Relaxed structures: P-3m1 SrMg2Sb2(0001) on F-43m GaAs(111)B

3 cells of SrMg2Sb2(0001) on 4 of GaAs(111)B, with [01-10] along [10-1]; the film is strained by −2.1% and −2.1% in the plane and +1.4% along its normal. The learned potential PET-MAD placed the film on the substrate, for up to three pairs of terminations. DFT then relaxed up to 6 Å on each side of the interface, with the rest of the substrate held and the rest of the film rigid, and the same atoms of each slab alone.

The interface (28 As, 28 Ga, 18 Mg, 18 Sb and 9 Sr atoms), relaxed in r2SCAN+rVV10:
101
Lattice="7.9899 0 0 -3.9949 6.9194 0 0 0 57.6" pbc="T T F"
Ga 3.992 2.481 6.739
Ga -2.154 5.673 6.739
Ga 2.153 5.671 6.734
As -0.003 0.291 6.822
As -1.746 3.308 6.821
As 1.741 3.31 6.819
As 0 6.915 6.882
Ga 0.002 0.004 9.304
Ga -1.991 3.454 9.303
Ga 1.993 3.455 9.301
Ga 0.003 6.918 9.378
As 1.993 1.155 10.168
As 6.001 1.155 10.169
As 0.002 4.604 10.168
As 3.996 4.611 10.158
Ga 1.998 1.153 12.605
Ga 5.992 1.153 12.605
Ga 0 4.613 12.605
Ga 3.995 4.613 12.605
As 0 2.307 13.42
As 3.995 2.307 13.42
As -1.998 5.766 13.42
As 1.998 5.766 13.42
Ga 0 2.307 15.867
Ga 3.995 2.307 15.867
Ga -1.998 5.766 15.867
Ga 1.998 5.766 15.867
As 0 0 16.682
As 3.995 0 16.682
As -1.997 3.46 16.682
As 1.997 3.46 16.682
Ga 0 0 19.128
Ga 3.995 0 19.128
Ga -1.997 3.46 19.128
Ga 1.997 3.46 19.128
As 1.998 1.153 19.944
As 5.992 1.153 19.944
As 0 4.613 19.944
As 3.995 4.613 19.944
Ga 1.998 1.153 22.39
Ga 5.992 1.153 22.39
Ga 0 4.613 22.39
Ga 3.995 4.613 22.39
As -0.004 2.325 23.21
As 3.981 2.295 23.208
As -1.998 5.766 23.189
As 2.015 5.76 23.206
Ga -2.005 5.764 25.626
Ga 4.015 2.227 25.656
Ga -0.086 2.328 25.657
Ga 2.047 5.837 25.652
As 1.996 3.467 26.443
As 0.055 0.065 26.518
As 5.899 3.48 26.523
As 0.017 6.836 26.517
Ga 1.994 3.474 28.894
Mg 0.468 0.821 28.963
Mg 5.045 3.469 28.969
Mg 0.459 6.112 28.966
Sb 3.212 1.372 30.226
Sb -0.434 3.476 30.226
Sb 3.201 5.567 30.226
Sr 5.988 1.165 32.231
Sr -2 5.778 32.229
Sr 1.992 3.468 32.484
Sb 0.661 1.164 34.362
Sb 4.656 3.47 34.362
Sb 0.661 5.777 34.362
Mg 3.324 1.163 35.284
Mg -0.671 3.47 35.284
Mg 3.324 5.776 35.284
Mg 0.659 1.162 37.273
Mg 4.654 3.468 37.273
Mg 0.659 5.775 37.273
Sb 3.323 1.163 38.196
Sb -0.672 3.47 38.196
Sb 3.323 5.776 38.196
Sr 5.987 1.163 40.245
Sr 1.992 3.47 40.245
Sr -2.003 5.776 40.245
Sb 0.661 1.164 42.292
Sb 4.656 3.47 42.292
Sb 0.661 5.777 42.292
Mg 3.324 1.163 43.214
Mg -0.671 3.47 43.214
Mg 3.324 5.776 43.214
Mg 0.659 1.162 45.203
Mg 4.654 3.468 45.203
Mg 0.659 5.775 45.203
Sb 3.323 1.163 46.127
Sb -0.672 3.47 46.127
Sb 3.323 5.776 46.127
Sr 5.987 1.164 48.158
Sr 1.993 3.471 48.158
Sr -2.002 5.777 48.158
Sb 0.657 1.164 50.288
Sb 4.651 3.47 50.288
Sb 0.657 5.777 50.288
Mg 3.318 1.165 50.917
Mg -0.677 3.472 50.917
Mg 3.318 5.779 50.917

The strained slab of P-3m1 SrMg2Sb2(0001) alone (18 Mg, 18 Sb and 9 Sr atoms), relaxed in r2SCAN+rVV10:
45
Lattice="7.9899 0 0 -3.9949 6.9194 0 0 0 34.56" pbc="T T F"
Mg 0.658 1.163 6.607
Mg 4.653 3.469 6.606
Mg 0.658 5.776 6.607
Sb 3.323 1.161 7.239
Sb -0.674 3.468 7.24
Sb 3.322 5.773 7.239
Sr 5.987 1.159 9.367
Sr 1.992 3.465 9.367
Sr -2.003 5.772 9.367
Sb 0.659 1.162 11.399
Sb 4.654 3.469 11.399
Sb 0.659 5.775 11.399
Mg 3.321 1.161 12.321
Mg -0.674 3.468 12.321
Mg 3.321 5.774 12.321
Mg 0.657 1.16 14.31
Mg 4.652 3.466 14.31
Mg 0.657 5.773 14.31
Sb 3.321 1.161 15.233
Sb -0.674 3.468 15.233
Sb 3.321 5.774 15.233
Sr 5.985 1.161 17.282
Sr 1.99 3.468 17.282
Sr -2.005 5.774 17.282
Sb 0.659 1.162 19.329
Sb 4.654 3.469 19.329
Sb 0.659 5.775 19.329
Mg 3.321 1.161 20.252
Mg -0.674 3.468 20.252
Mg 3.321 5.774 20.252
Mg 0.657 1.16 22.241
Mg 4.652 3.466 22.241
Mg 0.657 5.773 22.241
Sb 3.321 1.161 23.164
Sb -0.674 3.468 23.164
Sb 3.321 5.774 23.164
Sr 5.985 1.162 25.195
Sr 1.99 3.469 25.195
Sr -2.005 5.775 25.195
Sb 0.654 1.162 27.325
Sb 4.649 3.469 27.325
Sb 0.654 5.775 27.325
Mg 3.316 1.163 27.954
Mg -0.679 3.47 27.954
Mg 3.316 5.777 27.954

The interface (28 As, 28 Ga, 18 Mg, 18 Sb and 9 Sr atoms), relaxed in r2SCAN+rVV10:
101
Lattice="7.9899 0 0 -3.9949 6.9194 0 0 0 60.48" pbc="T T F"
As -2.003 5.761 7.036
Ga -2.003 3.704 8.594
Ga -3.782 6.794 8.602
Ga -0.223 6.79 8.604
As 5.984 1.148 9.123
Ga 1.994 3.463 9.478
As 1.994 1.129 9.742
As -0.03 4.619 9.743
As 4.017 4.624 9.746
Ga 5.992 1.155 11.84
Ga 1.997 1.166 12.164
Ga 0.011 4.606 12.164
Ga 3.985 4.607 12.167
As 0 2.307 12.898
As 3.995 2.307 12.898
As -1.998 5.766 12.898
As 1.998 5.766 12.898
Ga 0 2.307 15.345
Ga 3.995 2.307 15.345
Ga -1.998 5.766 15.345
Ga 1.998 5.766 15.345
As 0 0 16.16
As 3.995 0 16.16
As -1.997 3.46 16.16
As 1.997 3.46 16.16
Ga 0 0 18.606
Ga 3.995 0 18.606
Ga -1.997 3.46 18.606
Ga 1.997 3.46 18.606
As 1.998 1.153 19.422
As 5.992 1.153 19.422
As 0 4.613 19.422
As 3.995 4.613 19.422
Ga 1.998 1.153 21.868
Ga 5.992 1.153 21.868
Ga 0 4.613 21.868
Ga 3.995 4.613 21.868
As 0 2.307 22.684
As 3.995 2.307 22.684
As -1.998 5.766 22.684
As 1.998 5.766 22.684
Ga 0.015 2.298 25.135
Ga 3.99 2.309 25.135
Ga -2.019 5.757 25.137
Ga 1.995 5.794 25.136
As -0.001 0.004 25.93
As -1.977 3.447 25.964
As 1.991 3.492 25.961
As -0.027 6.908 25.965
Ga 2.425 3.224 28.341
Ga 3.976 0.474 28.354
Ga 5.581 3.216 28.352
Ga 3.994 6.917 28.354
As 1.904 1.136 29.412
As 6.056 1.09 29.405
As 4.002 4.698 29.409
Mg 5.358 0.123 31.883
Mg 1.419 2.241 31.88
Mg 5.218 4.598 31.879
Sb -0.004 4.618 32.439
Sb 0 0.003 32.866
Sb 3.993 2.311 32.936
Sr -1.292 2.371 34.777
Sr 2.599 4.626 34.788
Sr -1.303 6.869 34.789
Sb 5.33 0.012 36.868
Sb 1.335 2.319 36.868
Sb -2.66 4.625 36.868
Mg 0.002 0.012 37.79
Mg 3.997 2.318 37.79
Mg 0.002 4.625 37.79
Mg 5.327 0.01 39.779
Mg 1.332 2.317 39.779
Mg -2.663 4.623 39.779
Sb 0.001 0.012 40.702
Sb 3.996 2.318 40.702
Sb 0.001 4.625 40.702
Sr 2.666 0.011 42.751
Sr -1.329 2.318 42.751
Sr 2.666 4.624 42.751
Sb 5.33 0.012 44.798
Sb 1.335 2.319 44.798
Sb -2.66 4.625 44.798
Mg 0.002 0.012 45.721
Mg 3.997 2.318 45.721
Mg 0.002 4.625 45.721
Mg 5.327 0.01 47.71
Mg 1.332 2.317 47.71
Mg -2.663 4.623 47.71
Sb 0.001 0.012 48.633
Sb 3.996 2.318 48.633
Sb 0.001 4.625 48.633
Sr 2.666 0.013 50.664
Sr -1.329 2.319 50.664
Sr 2.666 4.626 50.664
Sb 5.325 0.012 52.794
Sb 1.33 2.319 52.794
Sb -2.665 4.625 52.794
Mg -0.004 0.014 53.423
Mg 3.991 2.32 53.423
Mg -0.004 4.627 53.423
